Relaxed structures: R-3m Bi4Se3(0001) on Pnma MoO3(100)

7 cells of Bi4Se3(0001) on 8 of MoO3(100), with [10-10] along [010]; the film is strained by +4.3% and −0.4% in the plane and −2.9% along its normal. The learned potential PET-MAD placed the film on the substrate, for up to three pairs of terminations. DFT then relaxed up to 6 Å on each side of the interface, with the rest of the substrate held and the rest of the film rigid, and the same atoms of each slab alone.

The interface (28 Bi, 48 Mo, 144 O and 21 Se atoms), relaxed in r2SCAN+rVV10:
241
Lattice="-7.3737 0 0 -3.6869 -15.6058 0 0 0 46.08" pbc="T T F"
O -10.141 -15.494 6.595
O -6.455 -15.494 6.595
O -6.455 -11.592 6.595
O -2.768 -11.592 6.595
O -6.455 -7.691 6.595
O -2.768 -7.691 6.595
O -6.455 -3.789 6.595
O -2.768 -3.789 6.595
Mo -10.141 -15.324 8.252
Mo -6.454 -15.324 8.252
Mo -6.454 -11.422 8.252
Mo -2.768 -11.422 8.252
Mo -6.454 -7.521 8.252
Mo -2.768 -7.521 8.252
Mo -6.454 -3.619 8.252
Mo -2.768 -3.619 8.252
O -10.143 -13.59 8.468
O -6.456 -13.59 8.468
O -6.456 -9.689 8.468
O -2.769 -9.689 8.468
O -6.456 -5.787 8.468
O -2.769 -5.787 8.468
O -6.456 -1.886 8.468
O -2.769 -1.886 8.468
O -8.299 -11.72 8.793
O -4.612 -11.72 8.793
O -8.299 -7.818 8.793
O -4.612 -7.818 8.793
O -4.612 -3.917 8.793
O -0.925 -3.917 8.793
O -4.612 -0.015 8.793
O -0.925 -0.015 8.793
O -6.456 -11.703 10.63
O -2.769 -11.703 10.63
O -6.456 -7.801 10.63
O -2.77 -7.801 10.63
O -6.456 -3.9 10.63
O -2.77 -3.9 10.63
O -6.456 0.001 10.63
O -2.77 0.001 10.63
O -8.3 -13.726 10.93
O -4.614 -13.726 10.93
O -8.3 -9.825 10.93
O -4.614 -9.825 10.93
O -8.3 -5.923 10.93
O -4.614 -5.923 10.93
O -4.614 -2.022 10.93
O -0.927 -2.022 10.93
Mo -8.297 -11.997 11.158
Mo -4.61 -11.997 11.158
Mo -8.297 -8.095 11.158
Mo -4.61 -8.095 11.158
Mo -8.297 -4.194 11.158
Mo -4.61 -4.194 11.158
Mo -4.61 -0.292 11.158
Mo -0.923 -0.292 11.158
O -8.296 -11.838 12.822
O -4.609 -11.838 12.822
O -8.296 -7.937 12.822
O -4.609 -7.937 12.822
O -8.296 -4.035 12.822
O -4.609 -4.035 12.822
O -4.609 -0.134 12.822
O -0.922 -0.134 12.822
O -10.139 -13.789 13.417
O -6.452 -13.789 13.417
O -6.452 -9.888 13.417
O -2.765 -9.888 13.417
O -6.452 -5.986 13.417
O -2.765 -5.986 13.417
O -6.452 -2.085 13.417
O -2.765 -2.085 13.417
Mo -10.139 -13.955 15.083
Mo -6.452 -13.955 15.083
Mo -6.452 -10.053 15.083
Mo -2.765 -10.053 15.083
Mo -6.452 -6.152 15.083
Mo -2.765 -6.152 15.083
Mo -6.452 -2.25 15.083
Mo -2.765 -2.25 15.083
O -10.139 -11.787 15.306
O -6.452 -11.787 15.306
O -6.452 -7.885 15.306
O -2.765 -7.885 15.306
O -6.452 -3.984 15.306
O -2.765 -3.984 15.306
O -6.452 -0.082 15.306
O -2.765 -0.082 15.306
O -8.296 -13.655 15.614
O -4.609 -13.655 15.614
O -8.296 -9.754 15.614
O -4.609 -9.754 15.614
O -8.296 -5.853 15.614
O -4.609 -5.853 15.614
O -4.609 -1.951 15.614
O -0.922 -1.951 15.614
O -10.139 -13.655 17.434
O -6.452 -13.655 17.434
O -6.452 -9.753 17.434
O -2.765 -9.753 17.434
O -6.452 -5.852 17.434
O -2.765 -5.852 17.434
O -6.452 -1.95 17.434
O -2.765 -1.95 17.434
O -8.296 -15.523 17.742
O -4.609 -15.523 17.742
O -8.296 -11.622 17.742
O -4.609 -11.622 17.742
O -8.296 -7.721 17.742
O -4.609 -7.721 17.742
O -4.609 -3.819 17.742
O -0.922 -3.819 17.742
Mo -8.296 -13.355 17.964
Mo -4.609 -13.355 17.964
Mo -8.296 -9.454 17.964
Mo -4.609 -9.454 17.964
Mo -8.296 -5.553 17.964
Mo -4.609 -5.553 17.964
Mo -4.609 -1.651 17.964
Mo -0.922 -1.651 17.964
O -8.296 -13.521 19.631
O -4.609 -13.521 19.631
O -8.296 -9.62 19.631
O -4.609 -9.62 19.631
O -8.296 -5.718 19.631
O -4.609 -5.718 19.631
O -4.609 -1.817 19.631
O -0.922 -1.817 19.631
O -10.139 -15.472 20.225
O -6.452 -15.472 20.225
O -6.452 -11.57 20.225
O -2.765 -11.57 20.225
O -6.452 -7.669 20.225
O -2.765 -7.669 20.225
O -6.452 -3.767 20.225
O -2.765 -3.767 20.225
Mo -10.141 -15.308 21.887
Mo -6.452 -15.306 21.888
Mo -6.452 -11.404 21.888
Mo -2.768 -11.408 21.887
Mo -6.453 -7.503 21.887
Mo -2.768 -7.506 21.887
Mo -6.455 -3.602 21.887
Mo -2.767 -3.603 21.887
O -10.141 -13.575 22.115
O -6.453 -13.574 22.107
O -6.453 -9.672 22.108
O -2.767 -9.675 22.114
O -6.454 -5.77 22.11
O -2.767 -5.774 22.11
O -6.453 -1.87 22.114
O -2.768 -1.871 22.108
O -8.3 -15.593 22.43
O -4.607 -15.593 22.428
O -8.3 -11.691 22.429
O -4.607 -11.692 22.429
O -8.298 -7.79 22.428
O -4.61 -7.79 22.43
O -4.612 -3.888 22.43
O -0.922 -3.889 22.427
O -6.451 -11.725 24.205
O -6.455 -7.826 24.22
O -6.457 -3.926 24.246
O -2.766 -3.924 24.223
O -2.764 -0.021 24.206
O -10.143 -11.729 24.272
O -2.768 -7.827 24.251
O -6.457 -0.025 24.269
O -8.296 -13.72 24.579
O -4.614 -13.718 24.598
O -8.299 -9.82 24.582
O -4.612 -9.816 24.599
O -8.302 -5.917 24.587
O -4.609 -5.914 24.591
O -4.608 -2.013 24.581
O -0.929 -2.014 24.594
Mo -8.286 -11.96 24.763
Mo -4.62 -11.955 24.78
Mo -8.293 -8.059 24.766
Mo -4.616 -8.052 24.773
Mo -8.302 -4.157 24.772
Mo -4.608 -4.151 24.765
Mo -4.601 -0.253 24.762
Mo -0.933 -0.253 24.779
O -8.199 -11.806 26.445
O -4.59 -3.983 26.448
O -4.524 -0.092 26.444
O -4.701 -11.8 26.463
O -8.25 -7.907 26.45
O -4.664 -7.887 26.456
O -0.953 -4.006 26.457
O -1.005 -0.101 26.462
Bi -6.392 -13.749 28.675
Bi -6.382 -9.325 28.696
Bi -2.671 -7.016 28.733
Bi -6.36 -4.879 28.739
Bi -2.694 -2.57 28.694
Bi -10.028 -11.494 28.765
Bi -6.342 -0.393 28.77
Bi -3.909 -13.749 30.356
Bi -7.534 -11.546 30.411
Bi -3.898 -9.255 30.372
Bi -7.56 -7.114 30.399
Bi -3.87 -4.791 30.397
Bi -7.585 -2.644 30.373
Bi -3.845 -0.357 30.411
Se -8.686 -13.752 32.91
Se -4.997 -11.524 32.907
Se -8.685 -9.293 32.909
Se -4.997 -7.066 32.907
Se -1.311 -4.832 32.908
Se -4.998 -2.606 32.909
Se -1.311 -0.374 32.907
Bi -6.194 -13.748 34.379
Bi -9.881 -11.519 34.379
Bi -6.194 -9.289 34.379
Bi -2.507 -7.06 34.379
Bi -6.194 -4.83 34.379
Bi -2.507 -2.601 34.379
Bi -6.194 -0.372 34.379
Se -3.687 -13.745 36.155
Se -7.374 -11.515 36.155
Se -3.687 -9.286 36.155
Se -7.374 -7.056 36.155
Se -3.687 -4.827 36.155
Se -7.374 -2.598 36.155
Se -3.687 -0.368 36.155
Bi -8.555 -13.741 38.013
Bi -4.869 -11.512 38.013
Bi -8.555 -9.282 38.013
Bi -4.869 -7.053 38.013
Bi -1.182 -4.824 38.013
Bi -4.869 -2.594 38.013
Bi -1.182 -0.365 38.013
Se -6.074 -13.741 39.425
Se -9.76 -11.511 39.425
Se -6.074 -9.282 39.425
Se -2.387 -7.052 39.425
Se -6.074 -4.823 39.425
Se -2.387 -2.593 39.425
Se -6.074 -0.364 39.425

The strained slab of R-3m Bi4Se3(0001) alone (28 Bi and 21 Se atoms), relaxed in r2SCAN+rVV10:
49
Lattice="-7.3737 0 0 -3.6869 -15.6058 0 0 0 24" pbc="T T F"
Bi -6.37 -13.749 6.691
Bi -10.057 -11.519 6.691
Bi -6.37 -9.29 6.691
Bi -2.683 -7.06 6.691
Bi -6.37 -4.831 6.691
Bi -2.683 -2.602 6.691
Bi -6.37 -0.372 6.691
Bi -3.872 -13.749 8.366
Bi -7.559 -11.519 8.366
Bi -3.872 -9.29 8.366
Bi -7.559 -7.06 8.366
Bi -3.872 -4.831 8.366
Bi -7.559 -2.602 8.366
Bi -3.872 -0.372 8.366
Se -8.713 -13.752 10.828
Se -5.026 -11.523 10.828
Se -8.713 -9.293 10.828
Se -5.026 -7.064 10.828
Se -1.34 -4.834 10.828
Se -5.026 -2.605 10.828
Se -1.34 -0.376 10.828
Bi -6.223 -13.75 12.302
Bi -9.909 -11.521 12.302
Bi -6.223 -9.291 12.302
Bi -2.536 -7.062 12.302
Bi -6.223 -4.833 12.302
Bi -2.536 -2.603 12.302
Bi -6.223 -0.374 12.302
Se -3.715 -13.747 14.078
Se -7.402 -11.517 14.078
Se -3.715 -9.288 14.078
Se -7.402 -7.059 14.078
Se -3.715 -4.829 14.078
Se -7.402 -2.6 14.078
Se -3.715 -0.37 14.078
Bi -8.584 -13.743 15.936
Bi -4.897 -11.514 15.936
Bi -8.584 -9.284 15.936
Bi -4.897 -7.055 15.936
Bi -1.21 -4.826 15.936
Bi -4.897 -2.596 15.936
Bi -1.21 -0.367 15.936
Se -6.102 -13.743 17.348
Se -9.789 -11.513 17.348
Se -6.102 -9.284 17.348
Se -2.415 -7.054 17.348
Se -6.102 -4.825 17.348
Se -2.415 -2.596 17.348
Se -6.102 -0.366 17.348

The interface (28 Bi, 48 Mo, 144 O and 21 Se atoms), relaxed in r2SCAN+rVV10:
241
Lattice="-7.3737 0 0 -3.6869 -15.6058 0 0 0 46.08" pbc="T T F"
O -10.141 -15.494 6.631
O -6.455 -15.494 6.631
O -6.455 -11.592 6.631
O -2.768 -11.592 6.631
O -6.455 -7.691 6.631
O -2.768 -7.691 6.631
O -6.455 -3.789 6.631
O -2.768 -3.789 6.631
Mo -10.141 -15.324 8.288
Mo -6.454 -15.324 8.288
Mo -6.454 -11.422 8.288
Mo -2.768 -11.422 8.288
Mo -6.454 -7.521 8.288
Mo -2.768 -7.521 8.288
Mo -6.454 -3.619 8.288
Mo -2.768 -3.619 8.288
O -10.143 -13.59 8.504
O -6.456 -13.59 8.504
O -6.456 -9.689 8.504
O -2.769 -9.689 8.504
O -6.456 -5.787 8.504
O -2.769 -5.787 8.504
O -6.456 -1.886 8.504
O -2.769 -1.886 8.504
O -8.299 -11.72 8.829
O -4.612 -11.72 8.829
O -8.299 -7.818 8.829
O -4.612 -7.818 8.829
O -4.612 -3.917 8.829
O -0.925 -3.917 8.829
O -4.612 -0.015 8.829
O -0.925 -0.015 8.829
O -6.456 -11.703 10.666
O -2.769 -11.703 10.666
O -6.456 -7.801 10.666
O -2.77 -7.801 10.666
O -6.456 -3.9 10.666
O -2.77 -3.9 10.666
O -6.456 0.001 10.666
O -2.77 0.001 10.666
O -8.3 -13.726 10.965
O -4.614 -13.726 10.965
O -8.3 -9.825 10.965
O -4.614 -9.825 10.965
O -8.3 -5.923 10.965
O -4.614 -5.923 10.965
O -4.614 -2.022 10.965
O -0.927 -2.022 10.965
Mo -8.297 -11.997 11.193
Mo -4.61 -11.997 11.193
Mo -8.297 -8.095 11.193
Mo -4.61 -8.095 11.193
Mo -8.297 -4.194 11.193
Mo -4.61 -4.194 11.193
Mo -4.61 -0.292 11.193
Mo -0.923 -0.292 11.193
O -8.296 -11.838 12.858
O -4.609 -11.838 12.858
O -8.296 -7.937 12.858
O -4.609 -7.937 12.858
O -8.296 -4.035 12.858
O -4.609 -4.035 12.858
O -4.609 -0.134 12.858
O -0.922 -0.134 12.858
O -10.139 -13.789 13.453
O -6.452 -13.789 13.453
O -6.452 -9.888 13.453
O -2.765 -9.888 13.453
O -6.452 -5.986 13.453
O -2.765 -5.986 13.453
O -6.452 -2.085 13.453
O -2.765 -2.085 13.453
Mo -10.139 -13.955 15.119
Mo -6.452 -13.955 15.119
Mo -6.452 -10.053 15.119
Mo -2.765 -10.053 15.119
Mo -6.452 -6.152 15.119
Mo -2.765 -6.152 15.119
Mo -6.452 -2.25 15.119
Mo -2.765 -2.25 15.119
O -10.139 -11.787 15.341
O -6.452 -11.787 15.341
O -6.452 -7.885 15.341
O -2.765 -7.885 15.341
O -6.452 -3.984 15.341
O -2.765 -3.984 15.341
O -6.452 -0.082 15.341
O -2.765 -0.082 15.341
O -8.296 -13.655 15.649
O -4.609 -13.655 15.649
O -8.296 -9.754 15.649
O -4.609 -9.754 15.649
O -8.296 -5.853 15.649
O -4.609 -5.853 15.649
O -4.609 -1.951 15.649
O -0.922 -1.951 15.649
O -10.139 -13.655 17.47
O -6.452 -13.655 17.47
O -6.452 -9.753 17.47
O -2.765 -9.753 17.47
O -6.452 -5.852 17.47
O -2.765 -5.852 17.47
O -6.452 -1.95 17.47
O -2.765 -1.95 17.47
O -8.296 -15.523 17.778
O -4.609 -15.523 17.778
O -8.296 -11.622 17.778
O -4.609 -11.622 17.778
O -8.296 -7.721 17.778
O -4.609 -7.721 17.778
O -4.609 -3.819 17.778
O -0.922 -3.819 17.778
Mo -8.296 -13.355 18
Mo -4.609 -13.355 18
Mo -8.296 -9.454 18
Mo -4.609 -9.454 18
Mo -8.296 -5.553 18
Mo -4.609 -5.553 18
Mo -4.609 -1.651 18
Mo -0.922 -1.651 18
O -8.296 -13.521 19.666
O -4.609 -13.521 19.666
O -8.296 -9.62 19.666
O -4.609 -9.62 19.666
O -8.296 -5.718 19.666
O -4.609 -5.718 19.666
O -4.609 -1.817 19.666
O -0.922 -1.817 19.666
O -10.139 -15.472 20.261
O -6.452 -15.472 20.261
O -6.452 -11.57 20.261
O -2.765 -11.57 20.261
O -6.452 -7.669 20.261
O -2.765 -7.669 20.261
O -6.452 -3.767 20.261
O -2.765 -3.767 20.261
Mo -10.139 -15.312 21.922
Mo -6.452 -15.308 21.923
Mo -6.452 -11.408 21.922
Mo -2.765 -11.408 21.922
Mo -6.452 -7.507 21.921
Mo -2.765 -7.505 21.923
Mo -6.452 -3.609 21.921
Mo -2.765 -3.603 21.923
O -10.139 -13.579 22.149
O -6.452 -13.574 22.149
O -2.765 -9.675 22.145
O -2.765 -5.772 22.144
O -2.765 -1.87 22.145
O -6.452 -9.673 22.153
O -6.451 -5.773 22.155
O -6.452 -1.874 22.154
O -8.297 -15.597 22.463
O -4.607 -15.597 22.462
O -8.293 -11.694 22.462
O -4.611 -11.695 22.462
O -8.291 -7.793 22.462
O -4.613 -7.792 22.463
O -8.291 -3.892 22.464
O -4.613 -3.892 22.465
O -2.765 -7.811 24.24
O -2.765 -3.908 24.239
O -10.139 -11.713 24.264
O -6.451 -11.712 24.297
O -6.451 -7.811 24.328
O -6.451 -3.91 24.337
O -6.452 -0.009 24.306
O -2.765 -0.007 24.258
O -8.297 -13.728 24.601
O -4.608 -13.729 24.601
O -8.297 -9.827 24.602
O -4.607 -9.828 24.602
O -8.298 -5.927 24.604
O -4.607 -5.926 24.608
O -4.608 -2.023 24.609
O -0.923 -2.025 24.607
Mo -8.299 -11.987 24.805
Mo -4.603 -11.989 24.805
Mo -8.306 -8.086 24.807
Mo -4.595 -8.088 24.807
Mo -8.308 -4.186 24.81
Mo -4.593 -4.185 24.81
Mo -4.601 -0.282 24.806
Mo -0.928 -0.284 24.806
O -8.336 -11.816 26.472
O -4.566 -11.82 26.472
O -8.409 -7.918 26.471
O -4.49 -7.921 26.472
O -4.477 -4.016 26.474
O -1.048 -4.02 26.474
O -4.542 -0.106 26.472
O -0.986 -0.112 26.473
Se -10.162 -14.864 28.805
Se -6.476 -12.724 28.806
Se -2.785 -10.405 28.777
Se -6.477 -8.238 28.825
Se -2.784 -5.986 28.763
Se -6.477 -3.744 28.823
Se -2.785 -1.569 28.777
Bi -7.697 -14.909 30.193
Bi -4.01 -12.671 30.194
Bi -7.709 -10.444 30.201
Bi -3.996 -8.212 30.185
Bi -7.71 -5.985 30.202
Bi -3.995 -3.762 30.184
Bi -7.707 -1.528 30.202
Se -5.156 -14.891 32.087
Se -8.845 -12.691 32.089
Se -5.163 -10.436 32.094
Se -8.841 -8.225 32.084
Se -5.168 -5.988 32.099
Se -1.467 -3.752 32.084
Se -5.165 -1.541 32.096
Bi -10.051 -14.904 33.866
Bi -6.364 -12.674 33.866
Bi -2.677 -10.445 33.866
Bi -6.364 -8.216 33.866
Bi -2.677 -5.986 33.866
Bi -6.364 -3.757 33.866
Bi -2.677 -1.527 33.866
Se -7.544 -14.902 35.323
Se -3.857 -12.672 35.323
Se -7.544 -10.443 35.323
Se -3.857 -8.213 35.323
Se -7.544 -5.984 35.323
Se -3.857 -3.755 35.323
Se -7.544 -1.525 35.323
Bi -5.026 -14.906 37.812
Bi -8.713 -12.677 37.812
Bi -5.026 -10.448 37.812
Bi -8.713 -8.218 37.812
Bi -5.026 -5.989 37.812
Bi -1.339 -3.759 37.812
Bi -5.026 -1.53 37.812
Bi -9.9 -14.905 39.514
Bi -6.213 -12.676 39.514
Bi -2.526 -10.447 39.514
Bi -6.213 -8.217 39.514
Bi -2.526 -5.988 39.514
Bi -6.213 -3.758 39.514
Bi -2.526 -1.529 39.514

The strained slab of R-3m Bi4Se3(0001) alone (28 Bi and 21 Se atoms), relaxed in r2SCAN+rVV10:
49
Lattice="-7.3737 0 0 -3.6869 -15.6058 0 0 0 24" pbc="T T F"
Se -10.151 -14.909 6.652
Se -6.464 -12.68 6.652
Se -2.777 -10.45 6.652
Se -6.464 -8.221 6.652
Se -2.777 -5.991 6.652
Se -6.464 -3.762 6.652
Se -2.777 -1.533 6.652
Bi -7.672 -14.907 8.063
Bi -3.985 -12.678 8.063
Bi -7.672 -10.449 8.063
Bi -3.985 -8.219 8.063
Bi -7.672 -5.99 8.063
Bi -3.985 -3.76 8.063
Bi -7.672 -1.531 8.063
Se -5.166 -14.907 9.922
Se -8.853 -12.677 9.922
Se -5.166 -10.448 9.922
Se -8.853 -8.219 9.922
Se -5.166 -5.989 9.922
Se -1.479 -3.76 9.922
Se -5.166 -1.53 9.922
Bi -10.059 -14.908 11.7
Bi -6.372 -12.678 11.7
Bi -2.685 -10.449 11.7
Bi -6.372 -8.22 11.7
Bi -2.685 -5.99 11.7
Bi -6.372 -3.761 11.7
Bi -2.685 -1.531 11.7
Se -7.552 -14.906 13.157
Se -3.865 -12.676 13.157
Se -7.552 -10.447 13.157
Se -3.865 -8.218 13.157
Se -7.552 -5.988 13.157
Se -3.865 -3.759 13.157
Se -7.552 -1.53 13.157
Bi -5.034 -14.911 15.646
Bi -8.721 -12.681 15.646
Bi -5.034 -10.452 15.646
Bi -8.721 -8.222 15.646
Bi -5.034 -5.993 15.646
Bi -1.347 -3.764 15.646
Bi -5.034 -1.534 15.646
Bi -9.908 -14.909 17.348
Bi -6.222 -12.68 17.348
Bi -2.535 -10.451 17.348
Bi -6.222 -8.221 17.348
Bi -2.535 -5.992 17.348
Bi -6.221 -3.762 17.348
Bi -2.535 -1.533 17.348
